Relaxed structures: Pm-3m RuAl(100) on Pnma TiB(101)

5 cells of RuAl(100) on 2 of TiB(101), with [010] along [010]; the film is strained by +2.3% and +2.2% in the plane and −1.8% along its normal. The learned potential PET-MAD placed the film on the substrate, for up to three pairs of terminations. DFT then relaxed up to 6 Å on each side of the interface, with the rest of the substrate held and the rest of the film rigid, and the same atoms of each slab alone.

The interface (20 Al, 32 B, 20 Ru and 32 Ti atoms), relaxed in r2SCAN+rVV10:
104
Lattice="3.0472 0 0 0 15.2254 0 0 0 38.4" pbc="T T F"
Ti 2.278 0.707 6.707
Ti 2.278 8.319 6.707
Ti 2.282 3.841 7.529
Ti 2.282 11.454 7.529
B 0.758 2.072 7.735
B 0.758 9.685 7.735
B 2.284 6.204 7.967
B 2.284 13.817 7.967
B 0.759 5.421 8.26
B 0.759 13.034 8.26
B 2.283 1.827 8.675
B 2.283 9.44 8.675
Ti 0.76 0.051 8.931
Ti 0.76 7.663 8.931
Ti 0.761 3.2 9.807
Ti 0.761 10.812 9.807
Ti 2.285 5.577 10.196
Ti 2.285 13.19 10.196
Ti 2.285 1.101 11.107
Ti 2.285 8.713 11.107
B 0.762 6.934 11.337
B 0.762 14.547 11.337
B 2.285 3.422 11.573
B 2.285 11.034 11.573
B 0.762 2.583 12.065
B 0.762 10.196 12.065
B 2.285 6.684 12.285
B 2.285 14.297 12.285
Ti 0.762 4.912 12.54
Ti 0.762 12.525 12.54
Ti 0.762 0.44 13.433
Ti 0.762 8.053 13.433
Ti 2.285 2.842 13.836
Ti 2.285 10.455 13.836
Ti 2.285 5.982 14.729
Ti 2.285 13.595 14.729
B 0.762 4.211 14.984
B 0.762 11.823 14.984
B 2.285 0.699 15.204
B 2.285 8.312 15.204
B 0.762 7.472 15.677
B 0.762 15.075 15.707
B 2.285 3.956 15.908
B 2.285 11.588 15.961
Ti 0.762 2.183 16.153
Ti 0.762 9.806 16.218
Ti 0.762 5.326 17.061
Ti 0.762 12.935 17.208
Ti 2.285 7.665 17.4
Ti 2.285 0.096 17.464
Ti 2.285 3.29 18.258
B 0.762 1.521 18.491
B 0.762 8.985 18.51
Ti 2.286 10.851 18.495
B 2.285 5.55 18.79
B 2.285 13.217 19.067
B 0.762 4.743 19.288
B 2.286 1.332 19.416
B 2.286 8.674 19.401
B 0.762 12.429 19.601
Ti 0.762 6.973 19.865
Ti 0.762 14.881 19.983
Ti 0.762 2.71 20.456
Ti 0.762 9.809 20.615
Ru 2.286 4.834 21.022
Ru 2.286 13.576 21.527
Ru 2.286 1.349 21.748
Ru 2.286 7.95 21.684
Ru 2.286 11.108 21.865
Al 0.762 6.17 22.97
Al 0.763 3.175 23.175
Al 0.762 15.128 23.161
Al 0.762 9.319 23.311
Al 0.762 12.355 23.429
Ru 2.286 1.604 24.528
Ru 2.286 4.701 24.475
Ru 2.286 7.667 24.531
Ru 2.286 10.763 24.696
Ru 2.286 13.838 24.674
Al 0.763 3.164 26.027
Al 0.763 6.179 26.045
Al 0.763 0.155 26.095
Al 0.763 9.172 26.086
Al 0.762 12.293 26.146
Ru 2.286 1.626 27.54
Ru 2.286 4.671 27.54
Ru 2.286 7.716 27.54
Ru 2.286 10.762 27.54
Ru 2.286 13.807 27.54
Al 0.764 0.104 28.954
Al 0.764 3.149 28.954
Al 0.764 6.194 28.954
Al 0.764 9.239 28.954
Al 0.764 12.284 28.954
Ru 2.286 1.625 30.52
Ru 2.286 4.67 30.52
Ru 2.286 7.715 30.52
Ru 2.286 10.76 30.52
Ru 2.286 13.805 30.52
Al 0.762 0.105 31.726
Al 0.762 3.15 31.726
Al 0.762 6.195 31.726
Al 0.762 9.24 31.726
Al 0.762 12.285 31.726

The strained slab of Pm-3m RuAl(100) alone (20 Al and 20 Ru atoms), relaxed in r2SCAN+rVV10:
40
Lattice="3.0472 0 0 0 15.2254 0 0 0 23.04" pbc="T T F"
Ru 2.288 1.79 6.59
Ru 2.288 4.391 6.596
Ru 2.288 10.835 6.597
Ru 2.288 13.437 6.59
Ru 2.288 7.612 6.654
Al 0.765 0.002 7.869
Al 0.765 6.022 7.954
Al 0.765 9.203 7.955
Al 0.764 3.08 8.119
Al 0.765 12.145 8.119
Ru 2.288 1.492 9.393
Ru 2.288 7.613 9.362
Ru 2.288 13.734 9.392
Ru 2.288 4.589 9.462
Ru 2.288 10.637 9.462
Al 0.764 0 10.889
Al 0.764 3.021 10.904
Al 0.764 6.123 10.898
Al 0.765 9.103 10.897
Al 0.765 12.206 10.904
Ru 2.288 1.523 12.336
Ru 2.288 4.568 12.336
Ru 2.288 7.613 12.336
Ru 2.288 10.658 12.336
Ru 2.288 13.703 12.336
Al 0.765 0.001 13.75
Al 0.765 3.046 13.75
Al 0.765 6.091 13.75
Al 0.765 9.136 13.75
Al 0.765 12.181 13.75
Ru 2.288 1.521 15.316
Ru 2.288 4.566 15.316
Ru 2.288 7.612 15.316
Ru 2.288 10.657 15.316
Ru 2.288 13.702 15.316
Al 0.764 0.002 16.521
Al 0.764 3.047 16.521
Al 0.764 6.092 16.521
Al 0.764 9.137 16.521
Al 0.764 12.182 16.521

The interface (20 Al, 32 B, 20 Ru and 32 Ti atoms), relaxed in r2SCAN+rVV10:
104
Lattice="3.0472 0 0 0 15.2254 0 0 0 38.4" pbc="T T F"
Ti 0.755 5.96 6.679
Ti 0.755 13.573 6.679
Ti 2.28 0.658 7.143
Ti 2.28 8.271 7.143
Ti 2.283 3.808 7.95
Ti 2.283 11.421 7.95
B 0.758 2.036 8.25
B 0.758 9.649 8.25
B 2.282 6.154 8.418
B 2.282 13.766 8.418
B 0.759 5.307 8.927
B 0.759 12.92 8.927
B 2.283 1.798 9.17
B 2.283 9.41 9.17
Ti 0.759 0.022 9.416
Ti 0.759 7.635 9.416
Ti 0.761 3.185 10.289
Ti 0.761 10.798 10.289
Ti 2.285 5.576 10.695
Ti 2.285 13.189 10.695
Ti 2.286 1.093 11.594
Ti 2.286 8.706 11.594
B 0.762 6.936 11.839
B 0.762 14.549 11.839
B 2.285 3.423 12.052
B 2.285 11.035 12.052
B 0.762 2.583 12.562
B 0.762 10.196 12.562
B 2.285 6.684 12.782
B 2.285 14.297 12.782
Ti 0.762 4.912 13.038
Ti 0.762 12.525 13.038
Ti 0.762 0.44 13.93
Ti 0.762 8.053 13.93
Ti 2.285 2.842 14.334
Ti 2.285 10.455 14.334
Ti 2.285 5.982 15.226
Ti 2.285 13.595 15.226
B 0.762 4.193 15.517
B 0.762 11.839 15.46
B 2.284 0.713 15.721
B 2.286 8.31 15.66
B 0.763 7.47 16.166
B 0.761 15.098 16.208
B 2.285 3.947 16.446
B 2.286 11.582 16.409
Ti 0.763 9.812 16.612
Ti 0.76 2.197 16.755
Ti 0.763 5.289 17.623
Ti 0.763 12.953 17.579
Ti 2.287 7.713 17.883
Ti 2.282 0.068 17.974
Ti 2.288 10.909 18.79
B 0.765 9.077 18.884
B 0.755 1.409 19.148
Ti 2.281 3.257 19.184
B 2.287 5.632 19.294
B 2.287 13.218 19.342
B 2.289 8.853 19.821
B 0.765 12.355 19.804
B 2.28 1.044 19.899
B 0.764 4.901 19.872
Ti 0.767 7.189 20.315
Ti 0.76 14.685 20.618
Ru 0.767 10.168 20.793
Ru 2.292 12.368 21.433
Ru 2.297 5.188 21.499
Ru 2.321 2.104 21.606
Ru 2.293 8.308 22.019
Al 0.783 3.723 23.092
Al 0.774 6.605 23.228
Al 0.786 0.914 23.277
Al 0.775 10.049 23.328
Al 0.775 13.006 23.347
Ru 2.301 5.232 24.613
Ru 2.3 8.325 24.628
Ru 2.303 14.538 24.576
Ru 2.305 2.346 24.674
Ru 2.299 11.485 24.653
Al 0.779 0.778 26.113
Al 0.778 6.814 26.103
Al 0.777 9.902 26.122
Al 0.778 12.993 26.128
Al 0.779 3.832 26.155
Ru 2.302 2.3 27.576
Ru 2.302 5.345 27.576
Ru 2.302 8.39 27.576
Ru 2.302 11.435 27.576
Ru 2.302 14.48 27.576
Al 0.779 0.778 28.99
Al 0.779 3.823 28.99
Al 0.779 6.868 28.99
Al 0.779 9.913 28.99
Al 0.779 12.958 28.99
Ru 2.301 2.299 30.556
Ru 2.301 5.344 30.556
Ru 2.301 8.389 30.556
Ru 2.301 11.434 30.556
Ru 2.301 14.479 30.556
Al 0.778 0.779 31.761
Al 0.778 3.824 31.761
Al 0.778 6.869 31.761
Al 0.778 9.914 31.761
Al 0.778 12.959 31.761

The interface (20 Al, 32 B, 20 Ru and 32 Ti atoms), relaxed in r2SCAN+rVV10:
104
Lattice="3.0472 0 0 0 15.2254 0 0 0 38.4" pbc="T T F"
Ti 2.282 3.838 6.755
Ti 2.282 11.451 6.755
B 0.758 2.251 7.072
B 0.758 9.864 7.072
B 2.284 6.132 7.309
B 2.284 13.745 7.309
B 0.76 5.419 7.528
B 0.76 13.032 7.528
B 2.284 1.847 7.786
B 2.284 9.46 7.786
Ti 0.761 0.076 7.975
Ti 0.761 7.689 7.975
Ti 0.759 3.236 9.08
Ti 0.759 10.849 9.08
Ti 2.284 5.582 9.45
Ti 2.284 13.195 9.45
Ti 2.284 1.095 10.275
Ti 2.284 8.708 10.275
B 0.76 6.953 10.548
B 0.76 14.566 10.548
B 2.284 3.406 10.802
B 2.284 11.019 10.802
B 0.761 2.57 11.302
B 0.761 10.183 11.302
B 2.283 6.703 11.494
B 2.283 14.316 11.494
Ti 0.762 4.912 11.755
Ti 0.762 12.525 11.755
Ti 0.762 0.44 12.647
Ti 0.762 8.053 12.647
Ti 2.285 2.842 13.05
Ti 2.285 10.455 13.05
Ti 2.285 5.982 13.943
Ti 2.285 13.595 13.943
B 0.762 4.211 14.198
B 0.762 11.823 14.198
B 2.285 0.699 14.418
B 2.285 8.312 14.418
B 0.764 7.469 14.902
B 0.761 15.094 14.958
B 2.285 3.947 15.138
B 2.279 11.575 15.155
Ti 0.764 2.188 15.442
Ti 0.761 9.807 15.422
Ti 0.758 5.32 16.252
Ti 0.735 12.965 16.266
Ti 2.295 7.698 16.637
Ti 2.282 0.13 16.774
Ti 2.293 3.272 17.603
Ti 2.278 10.874 17.613
B 0.786 9.081 17.796
B 2.28 5.599 17.943
B 0.784 1.5 17.969
B 2.221 13.257 18.06
B 0.742 4.8 18.514
B 0.679 12.452 18.463
B 2.323 8.78 18.678
B 2.32 1.291 18.888
Ti 0.783 7.082 18.932
Ti 0.769 14.729 19.318
Ti 0.831 2.658 20.064
Ti 0.832 9.76 20.084
Ti 2.202 5.256 20.238
Ti 2.055 12.302 20.216
Ru 2.489 7.779 21.077
Ru 2.427 1.108 21.313
Ru 2.77 13.802 21.701
Ru 2.621 3.971 21.934
Ru 2.658 10.661 21.863
Al 1.044 6.026 22.878
Al 1.062 8.863 23.045
Al 1.068 2.502 23.175
Al 1.145 12.191 23.204
Al 1.13 15.034 23.305
Ru 2.586 7.389 24.428
Ru 2.588 4.399 24.514
Ru 2.614 1.278 24.633
Ru 2.62 10.446 24.563
Ru 2.647 13.506 24.666
Al 1.082 2.872 26.033
Al 1.078 5.912 25.992
Al 1.082 8.882 25.996
Al 1.1 11.942 26.061
Al 1.097 15.017 26.113
Ru 2.612 1.313 27.506
Ru 2.612 4.358 27.506
Ru 2.612 7.403 27.506
Ru 2.612 10.448 27.506
Ru 2.612 13.493 27.506
Al 1.09 2.836 28.92
Al 1.09 5.881 28.92
Al 1.09 8.926 28.92
Al 1.09 11.971 28.92
Al 1.09 15.016 28.92
Ru 2.612 1.311 30.486
Ru 2.612 4.356 30.486
Ru 2.612 7.402 30.486
Ru 2.612 10.447 30.486
Ru 2.612 13.492 30.486
Al 1.089 2.837 31.691
Al 1.089 5.882 31.691
Al 1.089 8.927 31.691
Al 1.089 11.972 31.691
Al 1.089 15.017 31.691
